Relaxed structures: Im-3m Na(100) on Pm-3m ScRh3(100)

4 cells of Na(100) on 5 of ScRh3(100), with [010] along [012]; the film is strained by +4.0% and +4.0% in the plane and −4.6% along its normal. The learned potential PET-MAD placed the film on the substrate, for up to three pairs of terminations. DFT then relaxed up to 6 Å on each side of the interface, with the rest of the substrate held and the rest of the film rigid, and the same atoms of each slab alone.

The interface (Na24Rh45Sc15), relaxed in r2SCAN+rVV10:
84
Lattice="3.8909 7.7817 0 -7.7817 3.8909 0 0 0 33.6" pbc="T T F"
Rh -1.944 1.946 6.54
Sc -7.779 3.891 6.514
Sc -3.888 3.891 6.514
Sc 0.003 3.891 6.514
Rh -5.835 5.836 6.54
Rh -1.944 5.836 6.54
Rh 1.947 5.836 6.54
Sc -3.888 7.782 6.514
Sc 0.003 7.782 6.514
Rh -1.944 9.727 6.54
Rh -3.891 1.946 8.424
Rh 0 1.946 8.424
Rh -5.836 3.89 8.423
Rh -1.945 3.89 8.423
Rh 1.946 3.891 8.423
Rh -3.891 5.837 8.424
Rh 0 5.837 8.424
Rh -1.945 7.781 8.423
Rh 1.946 7.781 8.423
Rh -3.891 9.728 8.424
Sc -0.002 0.003 10.368
Rh -1.946 1.947 10.351
Sc -3.893 3.894 10.368
Sc -0.002 3.894 10.368
Rh -5.837 5.838 10.351
Rh -1.946 5.838 10.351
Rh 1.945 5.838 10.351
Sc -3.893 7.784 10.368
Sc -0.002 7.784 10.368
Rh -1.946 9.729 10.351
Rh -3.892 1.948 12.3
Rh 0.002 1.949 12.3
Rh -5.836 3.893 12.297
Rh -1.946 3.895 12.301
Rh 1.945 3.892 12.298
Rh -3.888 5.839 12.297
Rh 0 5.839 12.297
Rh -1.945 7.786 12.297
Rh 1.946 7.782 12.3
Rh -3.893 9.73 12.298
Rh -1.944 1.949 14.199
Sc -7.762 3.89 14.225
Sc -3.909 3.899 14.225
Sc 0.003 3.915 14.225
Rh -5.837 5.839 14.216
Rh -1.944 5.838 14.22
Rh 1.946 5.841 14.22
Sc -3.89 7.785 14.21
Sc 0 7.765 14.225
Rh -1.943 9.731 14.217
Rh 0.002 1.966 16.071
Rh -1.963 3.891 16.077
Rh 1.94 3.879 16.096
Rh -3.875 5.837 16.098
Rh -1.937 7.8 16.096
Rh 1.968 7.789 16.079
Rh -3.901 9.735 16.096
Rh 0.002 9.715 16.072
Rh -5.834 3.896 16.168
Rh 0.003 5.843 16.173
Na -0.147 0.332 18.348
Na -3.728 3.581 18.341
Na -0.343 3.657 18.358
Na 2.141 5.525 18.425
Na -2.122 6.168 18.433
Na 0.364 8.043 18.371
Na -5.432 6.14 18.467
Na -2.324 9.455 18.454
Na -1.914 1.98 21.197
Na -5.804 3.914 21.31
Na 0.034 5.859 21.313
Na -3.856 7.816 21.288
Na 1.007 2.947 23.29
Na -2.884 4.893 23.29
Na 2.952 6.838 23.29
Na -0.939 8.784 23.29
Na -1.924 1.96 25.276
Na -5.814 3.905 25.276
Na 0.022 5.851 25.276
Na -3.869 7.796 25.276
Na 0.995 2.937 27.269
Na -2.896 4.882 27.269
Na 2.94 6.827 27.269
Na -0.951 8.773 27.269

The strained slab of Im-3m Na(100) alone (Na24), relaxed in r2SCAN+rVV10:
24
Lattice="3.8909 7.7817 0 -7.7817 3.8909 0 0 0 23.04" pbc="T T F"
Na -1.893 1.984 6.087
Na -5.79 3.933 6.083
Na 0.05 5.879 6.086
Na -3.845 7.827 6.085
Na 1.019 2.959 8.17
Na -2.873 4.904 8.164
Na 2.966 6.85 8.173
Na -0.926 8.798 8.166
Na -1.899 1.986 10.306
Na -5.788 3.931 10.307
Na 0.044 5.876 10.304
Na -3.842 7.82 10.305
Na 1.019 2.956 12.513
Na -2.872 4.902 12.513
Na 2.965 6.847 12.513
Na -0.926 8.793 12.513
Na -1.911 1.969 14.498
Na -5.802 3.914 14.498
Na 0.034 5.86 14.498
Na -3.856 7.805 14.498
Na 1.007 2.946 16.491
Na -2.884 4.891 16.491
Na 2.953 6.836 16.491
Na -0.938 8.782 16.491

The interface (Na24Rh45Sc15), relaxed in r2SCAN+rVV10:
84
Lattice="3.8909 7.7817 0 -7.7817 3.8909 0 0 0 34.56" pbc="T T F"
Rh -3.889 1.945 6.746
Rh 0.002 1.945 6.746
Rh -5.834 3.884 6.747
Rh -1.943 3.884 6.747
Rh -3.889 5.836 6.746
Rh 0.002 5.836 6.746
Rh -5.834 7.775 6.747
Rh -1.943 7.775 6.747
Rh 1.948 7.775 6.747
Rh -3.889 9.727 6.746
Rh -1.945 1.944 8.573
Sc -7.779 3.893 8.598
Sc -3.889 3.893 8.598
Sc 0.002 3.893 8.598
Rh -5.835 5.835 8.573
Rh -1.944 5.835 8.573
Rh 1.946 5.835 8.573
Sc -3.889 7.784 8.598
Sc 0.002 7.784 8.598
Rh -1.945 9.726 8.573
Rh -3.889 1.944 10.52
Rh 0.001 1.944 10.52
Rh -5.836 3.887 10.52
Rh -1.945 3.887 10.52
Rh -3.889 5.835 10.52
Rh 0.001 5.835 10.52
Rh -5.836 7.778 10.52
Rh -1.945 7.778 10.52
Rh 1.946 7.778 10.52
Rh -3.889 9.726 10.52
Rh -1.946 1.946 12.438
Rh -5.836 5.832 12.435
Rh -1.945 5.835 12.44
Rh 1.946 5.836 12.435
Rh -1.944 9.722 12.439
Sc -3.889 3.888 12.464
Sc -0.003 3.89 12.463
Sc -3.887 7.779 12.464
Sc -0.002 7.782 12.464
Sc -3.89 11.671 12.463
Rh 0 1.95 14.389
Rh -5.835 3.882 14.385
Rh -1.949 3.89 14.396
Rh -3.89 5.83 14.389
Rh 0 5.842 14.387
Rh -5.836 7.777 14.382
Rh -1.942 7.782 14.401
Rh 1.946 7.79 14.386
Rh -3.889 9.719 14.389
Rh 0.001 9.725 14.396
Sc 0.001 0.002 16.169
Sc -3.922 3.88 16.2
Sc 0.019 3.898 16.186
Sc -3.92 7.769 16.195
Sc 0.042 7.793 16.206
Rh -1.928 1.974 16.411
Rh -5.833 5.822 16.378
Rh -1.94 5.839 16.358
Rh 1.943 5.842 16.358
Rh -1.968 9.703 16.401
Na 0.176 1.845 18.775
Na -2.155 4.204 18.838
Na -1.827 7.613 18.78
Na -4.181 9.925 18.811
Na 0.663 5.324 19.146
Na -5.281 3.143 19.196
Na -4.674 6.471 19.26
Na 1.265 8.66 19.285
Na 0.771 1.779 22.046
Na -1.154 7.613 22.031
Na -3.052 3.765 22.058
Na 2.809 5.694 22.057
Na -0.154 4.715 23.979
Na -4.045 6.66 23.979
Na 1.791 8.605 23.979
Na -2.1 10.551 23.979
Na 0.806 1.782 25.965
Na -3.085 3.727 25.965
Na 2.752 5.672 25.965
Na -1.139 7.618 25.965
Na -0.166 4.704 27.958
Na -4.057 6.649 27.958
Na 1.779 8.595 27.958
Na -2.112 10.54 27.958
